Relaxed surfaces of Ca2AuCu9 (Pmmm)

Miller indices refer to the conventional cell with roughly a = 5.0 Å, b = 9.0 Å, c = 4.1 Å. A slab's termination, or an adsorbate's site, needn't be the most stable one. Unless it was free, the lattice is the bulk crystal's, which may come from another functional.

A (010) slab (2 Au, 4 Ca and 18 Cu atoms), relaxed in r2SCAN with the first 12 atoms held:
24
Lattice="4.0382 0 0 0 4.9856 0 0 0 31.5332" pbc="T T F"
Cu 0 0 11.895
Cu 2.019 1.239 12.555
Cu 2.019 3.747 12.555
Cu 0 2.493 13.226
Ca 0 0 14.92
Au 2.019 2.493 14.92
Cu 0 2.493 16.613
Cu 2.019 1.239 17.285
Cu 2.019 3.747 17.285
Cu 0 0 17.944
Cu 2.019 0 19.472
Ca 0 2.493 19.472
Cu 0 2.493 7.636
Cu 2.019 1.273 8.257
Cu 2.019 3.712 8.257
Cu 0 0 8.71
Cu 2.019 0 10.374
Ca 0 2.493 10.352
Cu 0 0 21.033
Cu 2.019 1.232 21.651
Cu 2.019 3.753 21.651
Cu 0 2.493 22.332
Au 2.019 2.493 23.99
Ca 0 0 24.068

A (110) slab (3 Au, 6 Ca and 27 Cu atoms), relaxed in r2SCAN with the first 12 atoms held:
36
Lattice="4.0382 0 0 0 10.3792 0 0 0 26.8151" pbc="T T F"
Ca 0 4.79 11.933
Cu 2.019 7.459 11.883
Ca 0 9.979 11.933
Cu 2.019 2.12 11.982
Cu 0 7.472 13.305
Cu 0 2.137 13.385
Cu 2.019 0.797 14.119
Au 2.019 5.987 14.119
Cu 2.019 8.664 14.083
Cu 2.019 3.31 14.155
Cu 0 4.502 14.932
Cu 0 9.837 14.852
Ca 0 7.601 7.459
Ca 0 2.322 7.624
Cu 2.019 5.063 7.582
Cu 2.019 10.1 7.683
Cu 0 5.098 8.935
Cu 0 10.08 9.041
Au 2.019 3.572 9.714
Cu 2.019 6.29 9.676
Cu 2.019 8.758 9.725
Cu 2.019 0.923 9.773
Cu 0 7.449 10.434
Cu 0 2.102 10.572
Ca 0 1.986 16.294
Ca 0 7.195 16.312
Cu 2.019 9.874 16.274
Cu 2.019 4.52 16.35
Cu 0 9.891 17.834
Cu 0 4.506 17.897
Cu 2.019 0.741 18.41
Cu 2.019 3.197 18.41
Au 2.019 8.352 18.422
Cu 2.019 5.736 18.455
Cu 0 1.968 19.01
Cu 0 6.876 19.084

A (100) slab (3 Au, 6 Ca and 27 Cu atoms), relaxed in r2SCAN with the first 12 atoms held:
36
Lattice="4.0382 0 0 0 9.1034 0 0 0 28.7226" pbc="T T F"
Cu 2.019 2.365 12.496
Cu 2.019 6.738 12.496
Ca 0 0 13.734
Cu 0 3.025 13.734
Cu 2.019 4.552 13.734
Cu 0 6.079 13.734
Cu 2.019 2.365 14.973
Cu 2.019 6.738 14.973
Au 2.019 0 16.227
Cu 0 1.694 16.227
Ca 0 4.552 16.227
Cu 0 7.41 16.227
Cu 2.019 2.332 7.643
Cu 2.019 6.771 7.643
Ca 0 0 8.648
Cu 0 3.136 8.742
Cu 0 5.968 8.742
Cu 2.019 4.552 8.798
Cu 2.019 2.352 9.99
Cu 2.019 6.751 9.99
Au 2.019 0 11.232
Cu 0 1.686 11.238
Cu 0 7.417 11.238
Ca 0 4.552 11.278
Cu 2.019 2.387 17.482
Cu 2.019 6.717 17.482
Ca 0 0 18.642
Cu 0 3.012 18.741
Cu 0 6.092 18.741
Cu 2.019 4.552 18.766
Cu 2.019 2.44 20.026
Cu 2.019 6.664 20.026
Au 2.019 0 21.012
Cu 0 1.574 21.018
Cu 0 7.529 21.018
Ca 0 4.552 21.176

A (201) slab (5 Au, 10 Ca and 45 Cu atoms), relaxed in r2SCAN with the first 14 atoms held:
60
Lattice="9.1034 0 0 0 9.4913 0 0 0 25.6259" pbc="T T F"
Au 0 3.845 11.752
Cu 4.552 8.591 11.752
Ca 0 0.817 12.813
Cu 3.025 0.817 12.813
Cu 6.079 0.817 12.813
Cu 2.365 3.186 12.82
Cu 6.738 3.186 12.82
Cu 1.694 5.563 12.813
Ca 4.552 5.563 12.813
Cu 7.41 5.563 12.813
Cu 2.365 7.94 12.806
Cu 6.738 7.94 12.806
Cu 4.552 2.536 13.874
Au 0 7.281 13.874
Cu 4.552 1.705 7.843
Ca 4.552 8.234 8.427
Cu 2.386 1.05 8.62
Cu 6.717 1.05 8.62
Cu 3.067 3.435 8.619
Cu 6.036 3.435 8.619
Ca 0 3.513 8.562
Cu 2.338 5.805 8.67
Cu 6.766 5.805 8.67
Cu 1.612 8.095 8.676
Cu 7.492 8.095 8.676
Au 0 0.428 9.568
Cu 4.552 5.154 9.637
Cu 1.668 2.135 10.689
Ca 4.552 2.103 10.701
Cu 7.436 2.135 10.689
Cu 2.355 4.506 10.694
Cu 6.748 4.506 10.694
Ca 0 6.844 10.714
Cu 3.076 6.905 10.671
Cu 6.027 6.905 10.671
Cu 2.354 9.248 10.706
Cu 6.749 9.248 10.706
Cu 2.378 1.878 14.925
Cu 6.725 1.878 14.925
Ca 0 4.27 14.898
Cu 2.388 6.618 14.933
Cu 6.715 6.618 14.933
Cu 1.672 8.978 14.928
Ca 4.552 9.035 14.901
Cu 7.432 8.978 14.928
Cu 3.072 4.226 14.965
Cu 6.031 4.226 14.965
Au 0 1.226 16.004
Cu 4.552 5.932 16.026
Cu 2.371 0.551 16.964
Cu 6.732 0.551 16.964
Cu 1.678 2.979 16.983
Cu 7.425 2.979 16.983
Cu 2.354 5.351 17.007
Cu 6.75 5.351 17.007
Cu 3.17 7.741 16.982
Cu 5.933 7.741 16.982
Ca 0 7.647 17.083
Ca 4.552 2.85 17.189
Au 0 4.749 17.789
